Trigonal MgScCuP2 from first principles

MgScCuP2 was derived from MgYCuP2 (P3m1; itself a constructed crystal) by replacing Y by Sc.

Method
r2SCAN: meta-GGA DFT, gave the structure
PBEsol: plane-wave DFT, relaxed for itself
PET-MAD-S 1.6: machine-learned potential, relaxed for itself

Computing times, on virtual CPUs of a shared AMD EPYC server
Method | k-points | One run
r2SCAN | 11×11×6 | 54 s on 1 CPU
PBEsol | 11×11×6 | 31 s on 1 CPU
HSE06 | 10×10×6 | 69 s on 6 CPUs
PET-MAD-S 1.6 | n/a | under 1 s on 1 CPU
One run is the wall time to compute the 5-atom cell from scratch, at fixed geometry with those k-points, plus any analysis of its bands, orbitals and charges, which differs between methods.

The formation energy's elemental references include orthorhombic P. The density of states is a broadened average over interpolated bands, and can be 20% or more from the value at the Fermi level itself.

Structure
The crystal is trigonal (P3m1). Its primitive cell in POSCAR format:
MgScCuP2
1.0
3.9043 0 0
-1.9522 3.3812 0
0 0 6.6666
Mg P Cu Sc
1 2 1 1
Direct
0.3333 0.6667 0.3969
0.3333 0.6667 0.7738
0.6667 0.3333 0.2308
0.6667 0.3333 0.7013
0 0 0.0005

Properties
Property | r2SCAN | PBEsol | PET-MAD-S 1.6
Formation energy (eV/atom) | −0.967 | −0.853 | −0.966
Volume per atom (Å³) | 17.60 | 17.12 | 17.64
Bulk modulus (GPa) | n/a | 64 | 68
Density of states at E_F (states/eV per atom) | 0.06 | 0.09 | n/a
Shear modulus (GPa) | n/a | 44 | 45
Debye temperature from elasticity (K) | n/a | 436 | 446
Highest phonon at Γ (cm⁻¹) | n/a | 358 | 358

It has no band gap in r2SCAN, and the states at the Fermi level are mainly Sc d and P p.

Stability
At 0 K, PBEsol finds no imaginary vibration at the zone centre.